Relaxed structures: R-3m PdCoO2(01-12) on F-43m TiNiSn(110)

3 cells of PdCoO2(01-12) on 2 of TiNiSn(110), with [01-1-1] along [001]; the film is strained by −1.4% and −3.9% in the plane and +2.7% along its normal. The learned potential PET-MAD placed the film on the substrate, for up to three pairs of terminations. DFT then relaxed up to 6 Å on each side of the interface, with the rest of the substrate held and the rest of the film rigid, and the same atoms of each slab alone.

The interface (15 Co, 22 Ni, 30 O, 15 Pd, 22 Sn and 22 Ti atoms), relaxed in r2SCAN+rVV10:
126
Lattice="0 5.8931 0 -8.3341 0 0 0 0 48" pbc="T T F"
Sn -8.333 2.871 7.246
Sn -4.166 2.871 7.246
Ni -6.25 4.353 7.521
Ni -2.083 4.353 7.521
Ti -8.333 5.792 7.534
Ti -4.166 5.792 7.534
Ti -6.248 2.945 9.438
Ti -2.081 2.945 9.438
Sn -6.25 0.012 9.508
Sn -2.083 0.012 9.508
Ni -4.167 1.463 9.469
Ni 0 1.463 9.469
Sn -4.167 2.948 11.545
Sn 0 2.948 11.545
Ti -8.333 0.003 11.567
Ti -4.166 0.003 11.567
Ni -6.25 4.418 11.564
Ni -2.083 4.418 11.564
Sn -6.251 0 13.63
Sn -2.084 0 13.63
Ni -4.167 1.473 13.63
Ni 0 1.473 13.63
Ti -6.251 2.947 13.63
Ti -2.084 2.947 13.63
Ti -4.167 0 15.713
Ti 0 0 15.713
Sn -4.167 2.947 15.713
Sn 0 2.947 15.713
Ni -6.251 4.42 15.713
Ni -2.084 4.42 15.713
Sn -6.251 0 17.797
Sn -2.084 0 17.797
Ni -4.167 1.473 17.797
Ni 0 1.473 17.797
Ti -6.251 2.947 17.797
Ti -2.084 2.947 17.797
Ti -4.167 0 19.88
Ti 0 0 19.88
Sn -4.167 2.947 19.88
Sn 0 2.947 19.88
Ni -6.251 4.42 19.88
Ni -2.084 4.42 19.88
Sn -6.251 0 21.964
Sn -2.084 0 21.964
Ni -4.167 1.473 21.964
Ni 0 1.473 21.964
Ti -6.251 2.947 21.964
Ti -2.084 2.947 21.964
Ti -0.008 0.003 24.037
Sn -4.143 2.951 24.036
Ni -6.247 4.413 24.011
Ti -4.134 5.888 24.039
Sn -0.009 2.945 24.056
Ni -2.069 4.434 24.062
Sn -6.247 0.059 26.021
Ni -4.119 1.449 26.095
Ti -6.221 2.988 26.087
Ni -8.318 1.499 26.177
Ti -2.095 2.933 26.193
Sn -2.012 5.871 26.182
Ni -6.18 4.442 27.989
Ti -4.166 5.798 28.091
Sn -4.268 2.868 28.212
Sn -8.263 3.077 28.218
Ni -2.152 4.293 28.195
Ti -8.102 0.185 28.364
O -6.609 0.538 29.652
O -3.76 0.461 29.849
O -1.022 0.519 29.791
Co -7.959 1.632 30.407
Co -5.159 1.605 30.363
Co -2.402 1.611 30.454
Pd -6.559 4.572 30.509
Pd -3.784 4.496 30.567
Pd -1.006 4.55 30.56
O -3.793 2.606 31.14
O -6.541 2.661 31.076
O -1.016 2.655 31.13
O -7.94 0.98 32.314
O -5.186 0.96 32.315
O -2.383 0.968 32.29
Co -3.787 2.037 32.917
Co -6.553 2.062 32.897
Co -0.998 2.057 32.913
Pd -2.388 5.013 32.929
Pd -7.944 5.027 32.953
Pd -5.173 5.015 32.951
O -5.161 3.139 33.528
O -2.395 3.138 33.528
O -7.947 3.151 33.528
O -6.556 1.498 34.718
O -3.777 1.494 34.731
O -1 1.496 34.725
Co -7.945 2.584 35.332
Co -5.167 2.584 35.332
Co -2.389 2.584 35.332
Pd -6.556 5.53 35.333
Pd -3.777 5.53 35.333
Pd -0.999 5.53 35.333
O -6.555 3.67 35.933
O -3.777 3.67 35.933
O -0.999 3.67 35.933
O -7.945 2.032 37.136
O -5.167 2.032 37.136
O -2.389 2.032 37.136
Pd -7.944 0.169 37.729
Pd -5.165 0.169 37.729
Pd -2.388 0.169 37.729
Co -6.556 3.114 37.752
Co -3.778 3.114 37.752
Co -1 3.114 37.752
O -7.944 4.197 38.343
O -5.166 4.197 38.343
O -2.388 4.197 38.343
O -6.555 2.584 39.58
O -3.777 2.584 39.58
O -0.999 2.584 39.58
Pd -6.554 0.675 40.098
Pd -3.776 0.675 40.098
Pd -0.998 0.675 40.098
Co -7.944 3.745 40.137
Co -5.166 3.745 40.137
Co -2.388 3.745 40.137
O -6.556 4.734 40.773
O -3.777 4.734 40.773
O -1 4.734 40.773

The strained slab of R-3m PdCoO2(01-12) alone (15 Co, 30 O and 15 Pd atoms), relaxed in r2SCAN+rVV10:
60
Lattice="0 5.8931 0 -8.3341 0 0 0 0 24" pbc="T T F"
O -6.52 0.437 6.572
O -3.742 0.437 6.572
O -0.964 0.437 6.572
Co -7.909 1.439 7.194
Co -5.131 1.439 7.194
Co -2.353 1.439 7.194
Pd -6.52 4.49 7.216
Pd -3.742 4.49 7.216
Pd -0.964 4.49 7.216
O -6.52 2.59 7.766
O -3.742 2.59 7.766
O -0.964 2.59 7.766
O -7.909 0.971 8.99
O -5.131 0.971 8.99
O -2.353 0.971 8.99
Co -6.52 2.059 9.578
Co -3.742 2.059 9.578
Co -0.964 2.059 9.578
Pd -7.909 5.005 9.594
Pd -5.131 5.005 9.594
Pd -2.353 5.005 9.594
O -7.909 3.145 10.191
O -5.131 3.145 10.191
O -2.353 3.145 10.191
O -6.52 1.504 11.397
O -3.742 1.504 11.397
O -0.964 1.504 11.397
Co -7.909 2.591 12
Co -5.131 2.591 12
Co -2.353 2.591 12
Pd -6.52 5.537 12.001
Pd -3.742 5.537 12.001
Pd -0.964 5.537 12.001
O -6.519 3.677 12.601
O -3.741 3.677 12.601
O -0.963 3.677 12.601
O -7.909 2.039 13.804
O -5.131 2.039 13.804
O -2.353 2.039 13.804
Pd -7.908 0.176 14.397
Pd -5.13 0.176 14.397
Pd -2.352 0.176 14.397
Co -6.521 3.121 14.42
Co -3.743 3.121 14.42
Co -0.965 3.121 14.42
O -7.909 4.204 15.011
O -5.131 4.204 15.011
O -2.353 4.204 15.011
O -6.52 2.592 16.248
O -3.742 2.592 16.248
O -0.964 2.592 16.248
Pd -6.518 0.682 16.766
Pd -3.74 0.682 16.766
Pd -0.962 0.682 16.766
Co -7.909 3.752 16.805
Co -5.131 3.752 16.805
Co -2.353 3.752 16.805
O -6.52 4.741 17.441
O -3.742 4.741 17.441
O -0.964 4.741 17.441
